Relaxed structures from a DFT study of one Ne atom in organosilicate glass (SiCOH) with one methyl group to each Si (modelled as Si22C22O33H66)

They can include metastable forms, forms that only their symmetry keeps from distorting, and reference structures, such as a clean host or a free molecule. Many lattices were held, and may come from another functional. Learned potentials proposed many of the starting structures, and made any amorphous part.

A cell of the film (22 C, 66 H, 33 O and 22 Si atoms), relaxed in r2SCAN+rVV10:
143
Lattice="11.0894 -0.0019 -0.0105 -0.0254 12.0279 0.3979 -0.02 0.3939 12.4046" pbc="T T T"
Si 4.728 3.529 0.124
C 5.837 2.061 0.171
H 0.981 1.75 0.263
O 1.32 7.095 0.309
C 0.798 2.822 0.382
O 5.557 4.857 0.589
H 10.844 2.943 0.671
O 6.149 7.377 0.971
Si 6.347 9.005 1.09
H 6.205 1.885 1.187
O 3.488 3.328 1.159
O 3.677 6.586 1.268
H 3.969 9.537 1.411
Si 5.226 6.159 1.514
Si 1.947 3.492 1.65
Si 2.098 6.58 1.648
H 8.942 2.501 1.869
H 9.405 4.213 1.851
H 10.059 7.141 1.898
O 7.73 9.265 1.93
O 1.631 5.059 1.984
C 4.886 9.731 1.979
H 4.989 10.816 2.093
H 10.625 12.056 2.115
H 7.726 3.749 2.164
H 8.523 6.319 2.2
H 0.867 10.902 2.212
C 8.771 3.473 2.347
C 9.28 6.969 2.646
H 0.99 0.405 2.711
H 2.015 8.72 2.847
C 0.292 11.631 2.795
H 7.445 12.055 2.872
O 1.795 2.679 3.048
H 4.762 9.3 2.98
C 1.785 7.678 3.089
Si 8.531 8.564 3.16
C 5.487 5.777 3.298
H 0.753 7.64 3.445
H 6.095 0.57 3.458
H 9.727 6.436 3.488
H 4.869 4.915 3.579
H 6.525 5.542 3.552
O 9.702 9.555 3.652
H 5.186 6.624 3.924
H 2.437 7.39 3.922
C 6.975 11.984 3.859
H 6.671 10.942 3.998
Si 9.122 3.369 4.155
Si 10.56 10.81 4.212
O 10.717 3.272 4.435
O 7.451 8.338 4.366
Si 1.196 2.897 4.551
Si 8.153 0.49 4.794
O 8.348 2.096 4.78
O 8.553 4.689 4.912
H 2.096 5.166 4.881
O 9.584 11.828 5.012
H 3.834 11.907 4.975
H 4.437 1.468 5.1
O 1.351 1.479 5.33
O 0.571 10.241 5.273
C 2.148 4.217 5.424
C 4.021 0.518 5.454
H 3.204 3.933 5.5
H 10.365 7.358 5.579
H 0.097 5.8 5.745
Si 7.332 8.166 5.978
H 4.893 8.029 6.147
C 10.422 6.442 6.177
H 5.448 9.717 6.211
Si 2.434 0.8 6.343
Si 8.808 5.549 6.267
H 1.782 4.372 6.444
O 7.575 6.612 6.401
H 1.756 7.875 6.353
C 5.666 8.696 6.542
H 4.755 12.077 6.484
O 8.511 9.08 6.631
O 7.494 12.117 6.632
Si 0.929 10.132 6.856
C 1.927 8.609 7.144
H 10.76 6.719 7.18
H 2.995 8.845 7.165
O 1.785 11.439 7.306
O 8.772 4.534 7.535
O 2.696 1.792 7.609
H 5.6 8.672 7.636
O 10.655 10.121 7.733
H 3.219 6.073 7.897
H 4.58 4.951 8.029
Si 9.18 9.547 8.025
O 9.001 1.195 8.126
H 1.657 8.146 8.097
Si 7.772 12.175 8.23
H 5.837 1.544 8.267
C 3.952 5.649 8.592
C 6.248 0.626 8.704
O 8.259 10.69 8.712
O 0.381 1.758 8.838
H 4.591 6.463 8.946
Si 1.957 2.065 9.037
O 9.236 8.291 9.03
H 5.458 11.875 9.019
Si 8.875 4.614 9.16
Si 9.939 1.717 9.347
O 2.125 3.637 9.414
O 9.928 5.799 9.538
H 6.822 5.895 9.537
H 6.509 4.16 9.626
O 9.466 3.221 9.739
H 3.312 8.64 9.694
H 6.424 0.807 9.769
C 7.224 4.942 9.898
Si 3.09 4.809 9.986
Si 9.947 7.316 10.114
C 2.717 0.962 10.306
O 0.417 7.772 10.256
H 3.791 1.164 10.382
H 2.568 11.946 10.396
C 9.781 0.618 10.82
O 2.179 5.865 10.827
C 3.088 8.588 10.763
O 4.147 4.125 11.018
H 7.27 4.992 10.99
H 10.059 11.622 10.974
Si 1.729 7.4 11.136
H 2.819 9.595 11.1
H 8.749 0.579 11.186
H 7.348 9.745 11.245
H 5.61 10.087 11.232
H 2.277 1.082 11.3
H 3.998 8.287 11.293
H 10.41 0.974 11.641
H 7.995 7.264 11.611
C 9.075 7.401 11.72
H 0.905 3.702 11.815
C 6.525 10.169 11.828
H 6.685 2.598 11.922
H 6.733 11.238 11.959
H 9.244 8.356 12.228
H 5.285 1.554 12.251
H 9.444 6.606 12.375

A cell of the film with one added Ne (22 C, 66 H, 1 Ne, 33 O and 22 Si atoms), relaxed in r2SCAN+rVV10:
144
Lattice="11.7805 -0.0868 0.4694 -0.0951 12.0112 -0.5051 0.4679 -0.5009 11.1745" pbc="T T T"
O 1.065 5.548 0.039
O 0.855 10.757 0.282
C 10.458 0.207 0.53
H 10.898 1.208 0.542
Si 2.539 5.662 0.734
H 7.913 9.335 0.728
Si 2.442 10.808 0.653
H 2.809 1.227 0.938
H 5.47 8.952 0.867
H 10.178 3.568 1.068
O 2.786 7.217 1.107
C 8.799 8.81 1.096
H 7.238 11.687 1.089
O 7.193 2.714 1.203
H 9.307 5.095 1.232
H 10.096 -0.012 1.541
H 4.217 0.457 1.648
H 5.651 7.364 1.618
H 8.454 7.926 1.644
C 3.123 0.466 1.658
C 9.598 4.184 1.765
C 5.263 8.378 1.776
H 9.308 9.473 1.798
O 2.72 9.746 1.852
H 2.557 3.542 2.021
H 0.761 1.477 2.084
Si 3.445 8.307 2.133
C 6.771 11.857 2.065
C 2.701 4.605 2.237
H 6.065 0.574 2.419
Si 8.12 3.289 2.422
H 6.327 10.922 2.414
H 10.275 4.482 2.572
H 3.723 4.716 2.622
H 5.832 8.825 2.598
H 2.793 0.764 2.656
C 0.148 2.032 2.796
H 0.444 3.084 2.765
H 10.888 1.883 2.944
H 2.009 4.891 3.035
H 6.769 5.282 2.96
H 11.267 9.047 3.104
O 8.614 1.981 3.282
O 9.237 11.529 3.443
C 7.053 4.364 3.49
Si 8.069 0.531 3.773
H 6.134 3.834 3.764
C 3.107 7.834 3.889
H 9.768 8.479 3.864
C 10.665 9.084 4.02
H 3.608 6.896 4.149
H 2.034 7.705 4.069
H 3.415 11.212 4.157
H 7.554 4.647 4.421
H 4.657 0.536 4.495
Si 0.259 1.367 4.499
Si 10.273 10.821 4.489
O 11.65 11.683 4.512
H 3.473 8.603 4.58
Ne 9.93 5.74 4.837
H 11.243 8.618 4.824
H 7.487 8.878 4.885
O 1.728 1.608 5.141
H 4.06 4.863 5.088
H 0.584 4.977 5.084
C 4.059 -0.029 5.217
O 7.336 0.717 5.218
H 1.405 9.84 5.369
H 6.619 10.345 5.358
H 4.652 11.488 5.405
C 7.132 9.459 5.745
O 10.906 2.021 5.86
H 5.456 5.562 5.929
O 9.586 10.887 5.974
Si 2.888 1.053 6.136
C 1.05 5.01 6.075
C 4.507 5.036 6.072
H 1.702 5.888 6.104
H 1.667 4.113 6.183
O 6.179 2.814 6.335
H 6.4 8.845 6.279
H 7.638 6.59 6.413
C 1.108 9.636 6.402
Si 7.174 1.568 6.575
H 3.836 5.687 6.637
H 1.309 8.581 6.611
O 3.599 2.381 6.742
Si 8.553 9.953 6.821
Si 4.806 3.445 6.945
H 11.806 9.697 6.945
O 8.588 2.109 7.098
H 8.259 5.153 7.236
Si 10.184 2.328 7.277
O 9.39 8.663 7.321
O 2.211 0.236 7.369
C 7.962 6.195 7.382
O 10.371 3.913 7.581
Si 1.968 10.779 7.556
O 6.498 0.613 7.703
O 10.81 6.501 7.686
Si 11.513 5.036 7.819
H 5.171 7.862 7.822
O 3.461 10.223 7.919
Si 9.375 7.198 8.025
H 7.102 6.211 8.058
O 8.055 10.79 8.131
H 10.713 0.25 8.465
O 4.976 3.711 8.538
H 1.48 7.699 8.504
C 10.845 1.319 8.656
H 11.912 1.503 8.817
C 5.364 8.261 8.822
H 7.739 3.788 8.948
H 2.837 6.607 8.857
H 6.448 8.362 8.948
O 1.133 10.988 8.931
Si 6.987 -0.163 9.046
Si 4.523 9.883 9.103
H 2.158 2.78 9.226
O 5.622 11.086 9.169
O 12.08 4.832 9.339
C 1.982 7.135 9.295
H 3.07 1.3 9.544
H 5.017 7.515 9.545
H 10.314 1.562 9.582
O 9.297 7.407 9.636
C 2.87 2.31 9.913
Si 4.415 3.308 10.013
C 8.02 3.734 10.002
Si 0.808 5.931 10.049
H 2.366 7.846 10.03
O 7.582 0.882 10.122
H 9.112 3.686 10.056
O 11.263 9.066 10.333
H 7.705 4.674 10.475
O 3.763 9.832 10.528
Si 12.054 10.441 10.699
Si 7.203 2.31 10.832
O 5.581 2.479 10.788
O 4.134 4.705 10.815
Si 10.316 7.84 10.838
H 2.37 2.234 10.884
H 10.068 -0.286 11.025
O 11.295 6.582 11.181

A cell of the film with one added Ne (22 C, 66 H, 1 Ne, 33 O and 22 Si atoms), relaxed in r2SCAN+rVV10:
144
Lattice="11.7805 -0.0868 0.4694 -0.0951 12.0112 -0.5051 0.4679 -0.5009 11.1745" pbc="T T T"
O 1.135 5.651 0.044
Ne 6.218 6.918 0.059
O 0.825 10.827 0.261
C 10.421 0.259 0.526
H 10.853 1.264 0.518
Si 2.641 5.689 0.68
H 7.878 9.347 0.66
Si 2.403 10.812 0.664
H 2.938 1.212 1.006
H 7.349 11.782 1.013
H 10.255 3.577 1.093
O 3.024 7.219 1.053
C 8.762 8.842 1.063
O 7.25 2.7 1.18
H 9.351 5.091 1.18
H 10.089 0.045 1.547
H 5.563 8.982 1.456
H 8.417 7.961 1.615
C 3.139 0.426 1.74
H 4.227 0.338 1.816
C 9.642 4.202 1.751
H 9.24 9.525 1.767
O 2.58 9.702 1.836
H 2.62 3.543 1.912
H 0.735 1.411 2.045
C 2.772 4.597 2.162
Si 3.32 8.304 2.241
H 6.462 10.914 2.288
H 6.116 0.567 2.35
Si 8.153 3.316 2.398
C 5.145 8.572 2.381
C 6.95 -0.125 2.49
H 10.284 4.542 2.571
H 3.784 4.685 2.576
H 5.668 7.634 2.599
H 2.757 0.741 2.713
H 0.524 3.038 2.721
C 0.176 2.003 2.771
H 6.758 5.302 2.81
H 2.06 4.865 2.948
H 10.903 1.905 2.954
H 11.272 9.073 3.067
H 5.362 9.27 3.197
O 8.625 2.034 3.31
C 7.077 4.438 3.407
O 9.281 11.571 3.416
Si 8.101 0.557 3.742
H 6.182 3.911 3.751
H 1.561 7.565 3.837
H 9.766 8.498 3.81
C 2.646 7.708 3.857
C 10.665 9.098 3.979
H 3.11 6.757 4.137
H 3.426 11.122 4.196
H 7.601 4.808 4.295
H 4.714 0.401 4.501
Si 0.308 1.355 4.48
Si 10.28 10.829 4.473
O 11.662 11.68 4.534
H 2.876 8.425 4.652
H 11.236 8.62 4.782
H 7.483 8.812 4.867
O 1.802 1.564 5.076
H 0.629 4.934 5.125
H 4.092 4.876 5.066
C 4.092 -0.119 5.235
O 7.34 0.68 5.18
H 6.642 10.306 5.296
H 1.282 9.904 5.372
H 4.66 11.399 5.448
C 7.13 9.418 5.71
O 11.005 2.061 5.857
H 5.484 5.565 5.922
O 9.565 10.869 5.946
Si 2.936 1.019 6.106
C 1.084 4.982 6.122
C 4.54 5.027 6.053
H 1.731 5.864 6.146
H 1.702 4.088 6.249
H 6.378 8.831 6.246
O 6.235 2.811 6.269
H 7.65 6.549 6.415
C 1.035 9.673 6.412
Si 7.214 1.555 6.528
H 3.867 5.658 6.639
H 1.249 8.615 6.588
O 3.66 2.351 6.684
Si 8.542 9.922 6.791
Si 4.859 3.422 6.894
O 8.644 2.087 7.014
H 11.736 9.724 7.002
O 2.228 0.245 7.35
Si 10.23 2.313 7.256
H 8.257 5.129 7.277
O 9.391 8.644 7.301
C 7.967 6.177 7.396
O 10.403 3.886 7.621
Si 1.934 10.801 7.552
O 6.536 0.632 7.681
O 10.815 6.482 7.654
Si 11.53 5.028 7.845
H 5.162 7.877 7.828
O 3.403 10.2 7.934
Si 9.387 7.183 8.013
H 7.105 6.216 8.068
O 8.026 10.75 8.101
H 10.755 0.197 8.376
O 5.046 3.656 8.489
H 1.44 7.777 8.498
C 10.847 1.259 8.62
H 11.899 1.463 8.846
H 2.809 6.68 8.784
C 5.326 8.264 8.838
H 7.831 3.69 8.894
O 1.095 11.053 8.917
Si 6.979 -0.183 9.017
H 6.407 8.357 8.998
Si 4.488 9.887 9.105
O 5.585 11.093 9.111
H 2.211 2.738 9.197
C 1.973 7.203 9.262
O 12.078 4.876 9.378
H 3.129 1.265 9.525
H 10.263 1.444 9.525
H 4.952 7.513 9.542
O 9.331 7.394 9.624
C 2.93 2.278 9.883
C 8.117 3.643 9.947
Si 4.469 3.284 9.965
H 9.205 3.537 9.994
H 2.389 7.905 9.989
O 7.585 0.824 10.124
Si 0.833 5.996 10.058
O 11.235 9.12 10.32
H 7.862 4.605 10.4
O 3.752 9.866 10.546
O 4.173 4.701 10.719
Si 12.02 10.501 10.684
Si 7.249 2.274 10.811
O 5.633 2.485 10.776
Si 10.319 7.874 10.833
H 2.439 2.209 10.86
H 10.015 -0.248 11.041
O 11.33 6.65 11.212

A cell of the film with one added Ne (22 C, 66 H, 1 Ne, 33 O and 22 Si atoms), relaxed in r2SCAN+rVV10:
144
Lattice="11.7805 -0.0868 0.4694 -0.0951 12.0112 -0.5051 0.4679 -0.5009 11.1745" pbc="T T T"
O 1.075 5.542 0.023
O 0.851 10.753 0.28
C 10.457 0.206 0.541
H 10.902 1.206 0.551
Si 2.546 5.657 0.727
H 7.896 9.3 0.713
Si 2.435 10.805 0.662
H 5.458 8.936 0.883
H 2.794 1.225 0.953
H 10.177 3.556 1.067
O 2.782 7.211 1.112
C 8.785 8.785 1.089
H 7.242 11.681 1.094
O 7.167 2.723 1.213
H 9.312 5.089 1.228
H 10.102 -0.012 1.554
H 8.447 7.899 1.637
C 3.109 0.464 1.673
H 4.203 0.459 1.663
H 5.648 7.366 1.669
C 9.593 4.173 1.76
C 5.25 8.378 1.803
H 9.284 9.455 1.791
O 2.703 9.74 1.86
H 2.564 3.525 1.996
H 0.771 1.531 2.095
Si 3.429 8.302 2.145
C 6.769 11.853 2.066
C 2.727 4.584 2.217
H 6.061 0.566 2.413
Si 8.11 3.292 2.422
H 6.328 10.917 2.416
H 10.261 4.464 2.576
H 3.762 4.678 2.571
H 5.807 8.847 2.62
H 2.778 0.76 2.671
C 0.145 2.061 2.815
H 0.42 3.119 2.803
H 10.886 1.897 2.959
H 2.065 4.868 3.04
H 6.773 5.295 2.959
H 11.266 9.085 3.087
Ne 11.782 6.367 3.194
O 8.6 1.985 3.285
O 9.233 11.537 3.446
C 7.075 4.389 3.499
Si 8.061 0.534 3.777
H 6.168 3.867 3.822
C 3.08 7.826 3.898
H 9.792 8.478 3.864
C 10.678 9.103 4.011
H 3.552 6.871 4.148
H 2.004 7.731 4.08
H 3.414 11.186 4.174
H 7.613 4.693 4.404
H 4.663 0.502 4.502
Si 0.267 1.374 4.508
Si 10.272 10.832 4.49
O 11.649 11.692 4.509
H 3.472 8.578 4.594
H 11.279 8.645 4.802
H 7.492 8.886 4.889
O 1.744 1.598 5.136
H 0.522 4.949 5.056
H 4.075 4.852 5.073
C 4.063 -0.054 5.228
O 7.33 0.715 5.223
H 1.37 9.872 5.369
H 6.616 10.345 5.371
H 4.652 11.465 5.421
C 7.135 9.46 5.753
O 10.929 2.026 5.889
H 5.439 5.574 5.946
C 1.022 4.994 6.031
H 1.673 5.873 6.028
O 9.588 10.894 5.978
Si 2.896 1.04 6.139
H 1.642 4.098 6.129
C 4.498 5.028 6.067
O 6.193 2.821 6.341
H 6.41 8.839 6.286
H 7.701 6.555 6.358
C 1.117 9.624 6.404
Si 7.178 1.567 6.582
H 3.803 5.662 6.623
H 1.382 8.577 6.576
O 3.614 2.367 6.74
Si 8.558 9.959 6.826
Si 4.81 3.441 6.942
H 11.812 9.626 6.985
O 8.598 2.095 7.101
Si 10.189 2.327 7.297
H 8.254 5.145 7.271
O 9.396 8.671 7.328
O 2.209 0.232 7.373
C 7.973 6.198 7.358
O 10.364 3.914 7.6
Si 1.966 10.775 7.561
O 6.499 0.617 7.712
O 10.815 6.503 7.657
Si 11.514 5.037 7.803
H 5.153 7.853 7.838
O 3.457 10.222 7.935
H 7.086 6.262 7.994
Si 9.382 7.197 8.012
O 8.059 10.796 8.136
H 10.713 0.254 8.496
O 4.975 3.713 8.533
H 1.473 7.718 8.511
C 10.844 1.324 8.682
H 11.912 1.508 8.843
C 5.357 8.256 8.835
H 7.721 3.779 8.949
H 2.842 6.636 8.852
H 6.442 8.355 8.95
O 1.121 10.983 8.931
Si 6.987 -0.163 9.053
Si 4.522 9.881 9.115
H 2.151 2.793 9.216
O 5.625 11.079 9.173
O 12.1 4.848 9.317
C 1.984 7.154 9.297
H 3.057 1.31 9.539
H 10.314 1.572 9.606
O 9.309 7.385 9.626
H 5.016 7.513 9.563
C 2.86 2.321 9.905
Si 4.41 3.311 10.007
C 8.005 3.73 10.003
Si 0.82 5.935 10.041
H 2.364 7.863 10.036
O 7.577 0.878 10.136
H 9.097 3.683 10.054
O 11.252 9.063 10.339
H 7.69 4.672 10.471
O 3.767 9.836 10.543
Si 12.046 10.438 10.702
Si 7.189 2.308 10.838
O 5.567 2.471 10.784
O 4.143 4.712 10.805
Si 10.315 7.826 10.835
H 2.357 2.249 10.875
H 10.062 -0.281 11.042
O 11.303 6.575 11.181

A cell of the film with one added Ne (22 C, 66 H, 1 Ne, 33 O and 22 Si atoms), relaxed in r2SCAN+rVV10:
144
Lattice="11.7805 -0.0868 0.4694 -0.0951 12.0112 -0.5051 0.4679 -0.5009 11.1745" pbc="T T T"
O 1.068 5.582 0.023
O 0.84 10.753 0.285
C 10.447 0.212 0.557
H 10.894 1.21 0.563
Si 2.547 5.685 0.707
H 7.885 9.333 0.713
Si 2.424 10.814 0.668
H 10.204 3.392 0.884
H 2.777 1.242 0.985
H 9.423 4.971 1.029
H 5.492 8.919 1.015
O 2.821 7.238 1.074
C 8.766 8.802 1.086
H 7.294 11.71 1.055
O 7.143 2.78 1.228
H 10.101 -0.004 1.573
C 9.694 4.065 1.583
H 8.412 7.915 1.624
C 3.099 0.469 1.689
H 4.193 0.461 1.665
H 9.271 9.458 1.797
H 5.651 7.385 1.878
C 5.234 8.396 1.943
O 2.688 9.749 1.867
H 2.572 3.565 1.989
H 0.729 1.436 2.086
C 2.701 4.629 2.208
Si 3.397 8.308 2.169
H 10.426 4.364 2.34
H 6.081 0.554 2.368
Si 8.197 3.313 2.367
H 6.386 10.907 2.357
C 6.9 -0.151 2.528
H 3.715 4.751 2.609
H 2.783 0.752 2.696
C 0.162 2.012 2.818
H 0.498 3.052 2.779
H 5.729 8.907 2.775
H 7.032 5.423 2.9
H 10.89 1.902 2.999
H 1.993 4.906 2.996
H 11.236 9.052 3.116
O 8.619 2 3.258
Ne 4.749 2.506 3.536
C 7.368 4.549 3.471
O 9.243 11.559 3.451
Si 8.071 0.552 3.752
C 2.941 7.799 3.888
H 9.734 8.489 3.875
H 6.507 4.125 3.994
H 1.855 7.707 4.003
C 10.634 9.09 4.031
H 3.393 6.836 4.15
H 8.071 4.898 4.237
H 3.372 11.06 4.235
Si 0.31 1.341 4.514
Si 10.259 10.831 4.502
O 11.65 11.668 4.535
H 4.737 0.267 4.575
H 3.295 8.535 4.619
H 11.211 8.622 4.836
H 7.467 8.864 4.926
O 1.815 1.531 5.09
H 4.067 4.811 5.053
H 0.52 4.974 5.059
O 7.313 0.737 5.185
C 4.063 -0.212 5.29
H 6.627 10.363 5.347
H 1.321 9.873 5.383
H 4.577 11.273 5.526
C 7.114 9.477 5.765
O 11.025 2.033 5.922
H 5.421 5.555 5.925
C 1.014 5.004 6.037
C 4.488 4.996 6.046
H 1.674 5.877 6.046
O 9.565 10.903 5.985
Si 2.934 0.976 6.132
H 1.625 4.101 6.129
O 6.246 2.852 6.347
H 6.362 8.894 6.304
H 7.658 6.566 6.375
C 1.074 9.631 6.421
Si 7.206 1.572 6.56
H 3.785 5.623 6.6
H 1.323 8.58 6.591
O 3.68 2.299 6.7
Si 8.539 9.968 6.838
Si 4.831 3.417 6.926
H 11.772 9.65 7.01
O 8.647 2.063 7.052
Si 10.225 2.319 7.3
H 8.233 5.151 7.265
O 9.377 8.675 7.329
O 2.202 0.228 7.38
C 7.949 6.202 7.367
O 10.364 3.909 7.607
Si 1.944 10.774 7.57
O 6.527 0.633 7.699
O 10.792 6.505 7.656
Si 11.502 5.045 7.806
H 5.169 7.86 7.858
O 3.429 10.202 7.939
H 7.072 6.255 8.017
Si 9.361 7.201 8.013
O 8.051 10.802 8.155
H 10.74 0.251 8.506
O 4.961 3.689 8.521
H 1.446 7.747 8.503
C 10.842 1.321 8.706
H 2.82 6.672 8.841
H 11.897 1.524 8.916
H 7.674 3.754 8.925
C 5.354 8.268 8.857
O 1.108 10.998 8.942
H 6.437 8.369 8.991
Si 6.979 -0.148 9.054
Si 4.508 9.89 9.117
O 5.597 11.102 9.142
H 2.131 2.801 9.209
O 12.091 4.866 9.32
C 1.961 7.185 9.288
H 3.024 1.312 9.539
H 10.264 1.549 9.607
O 9.29 7.395 9.626
H 5 7.527 9.582
C 2.835 2.326 9.901
Si 4.39 3.307 9.997
C 7.973 3.725 9.975
H 9.065 3.675 10.011
Si 0.805 5.962 10.037
H 2.341 7.897 10.024
O 7.552 0.884 10.158
O 11.232 9.077 10.336
H 7.668 4.678 10.427
O 3.763 9.856 10.55
Si 12.033 10.445 10.71
Si 7.163 2.322 10.847
O 5.541 2.475 10.793
O 4.127 4.718 10.778
Si 10.294 7.841 10.834
H 2.331 2.261 10.871
H 10.048 -0.275 11.063
O 11.285 6.593 11.179

A cell of the film with one added Ne (22 C, 66 H, 1 Ne, 33 O and 22 Si atoms), relaxed in r2SCAN+rVV10:
144
Lattice="11.7805 -0.0868 0.4694 -0.0951 12.0112 -0.5051 0.4679 -0.5009 11.1745" pbc="T T T"
O 1.042 5.53 0.036
O 0.83 10.767 0.318
C 10.428 0.2 0.565
H 10.866 1.202 0.578
Si 2.527 5.65 0.707
H 5.436 9.07 0.717
H 7.907 9.337 0.743
Si 2.418 10.824 0.68
H 2.788 1.245 1.001
H 10.202 3.567 1.095
O 2.78 7.21 1.055
C 8.789 8.8 1.104
H 7.234 11.669 1.069
O 7.192 2.699 1.189
H 9.296 5.079 1.206
H 5.658 7.42 1.307
H 10.074 -0.022 1.577
H 8.437 7.914 1.644
C 5.279 8.413 1.578
C 3.093 0.475 1.715
H 4.187 0.462 1.714
C 9.592 4.184 1.764
H 9.306 9.451 1.811
O 2.713 9.732 1.847
H 2.548 3.547 2.02
Si 3.486 8.303 2.044
C 6.763 11.85 2.04
H 0.746 1.519 2.09
C 2.711 4.61 2.219
H 6.062 0.57 2.385
Si 8.111 3.283 2.409
H 5.892 8.787 2.405
H 6.313 10.92 2.396
H 10.24 4.514 2.583
H 3.742 4.713 2.581
H 2.756 0.763 2.713
C 0.136 2.056 2.818
H 0.427 3.11 2.807
H 6.748 5.274 2.915
H 10.874 1.909 2.972
H 2.04 4.915 3.028
H 11.259 9.05 3.087
O 8.601 1.977 3.275
O 9.225 11.519 3.423
C 7.048 4.374 3.465
Si 8.057 0.522 3.754
H 6.141 3.847 3.777
C 3.274 7.83 3.813
H 9.787 8.453 3.879
C 10.673 9.082 4.012
H 3.82 6.916 4.068
H 2.22 7.679 4.068
H 3.371 11.141 4.165
H 7.569 4.688 4.376
H 4.662 0.423 4.52
Si 0.261 1.361 4.508
H 3.662 8.632 4.451
Si 10.259 10.816 4.474
O 11.633 11.681 4.502
H 11.276 8.64 4.811
H 7.494 8.866 4.851
O 1.743 1.571 5.13
H 4.052 4.8 5.064
H 0.467 4.986 5.057
C 4.034 -0.12 5.233
O 7.32 0.697 5.196
H 6.628 10.341 5.299
H 4.599 11.374 5.432
H 1.486 9.632 5.472
C 7.123 9.452 5.701
O 10.935 2.02 5.896
C 0.976 5 6.029
H 5.356 5.58 5.987
H 1.635 5.874 6.044
O 9.566 10.88 5.958
Si 2.886 0.999 6.137
H 1.589 4.097 6.099
C 4.447 4.975 6.07
H 6.372 8.847 6.215
O 6.194 2.809 6.311
H 7.622 6.562 6.411
C 1.014 9.661 6.459
Si 7.171 1.55 6.553
H 3.705 5.547 6.627
O 3.623 2.312 6.736
Ne 3.344 7.782 6.684
H 0.891 8.637 6.819
Si 8.529 9.943 6.8
H 11.791 9.992 6.807
Si 4.807 3.399 6.931
O 8.59 2.071 7.081
Si 10.177 2.308 7.297
H 8.221 5.145 7.283
O 9.365 8.655 7.305
O 2.188 0.213 7.377
C 7.93 6.192 7.396
O 10.338 3.894 7.611
Si 1.937 10.772 7.593
O 6.48 0.605 7.679
O 10.773 6.489 7.687
Si 11.48 5.025 7.814
H 5.469 7.982 7.874
O 3.429 10.208 7.947
Si 9.345 7.2 8.025
H 7.063 6.234 8.061
O 8.02 10.776 8.109
H 10.667 0.232 8.498
O 4.982 3.665 8.524
H 1.482 7.684 8.511
C 10.817 1.299 8.685
H 11.887 1.465 8.848
H 7.72 3.785 8.943
H 2.834 6.61 8.92
C 5.388 8.292 8.917
Si 6.967 -0.163 9.026
O 1.116 11.008 8.973
Si 4.505 9.901 9.128
H 2.157 2.742 9.199
O 5.593 11.112 9.16
O 12.081 4.83 9.322
C 1.962 7.135 9.325
H 6.405 8.374 9.32
H 4.882 7.489 9.462
H 3.06 1.266 9.555
H 10.287 1.554 9.607
O 9.277 7.425 9.635
C 2.86 2.283 9.901
Si 4.404 3.281 9.998
C 8 3.732 9.997
Si 0.787 5.92 10.049
O 7.575 0.882 10.097
H 9.092 3.687 10.052
H 2.315 7.858 10.063
O 11.258 9.061 10.354
H 7.68 4.67 10.469
O 3.741 9.879 10.548
Si 12.032 10.444 10.731
Si 7.19 2.301 10.822
O 5.567 2.465 10.793
O 4.112 4.687 10.778
Si 10.3 7.836 10.841
H 2.35 2.227 10.869
H 10.035 -0.292 11.064
O 11.263 6.561 11.172
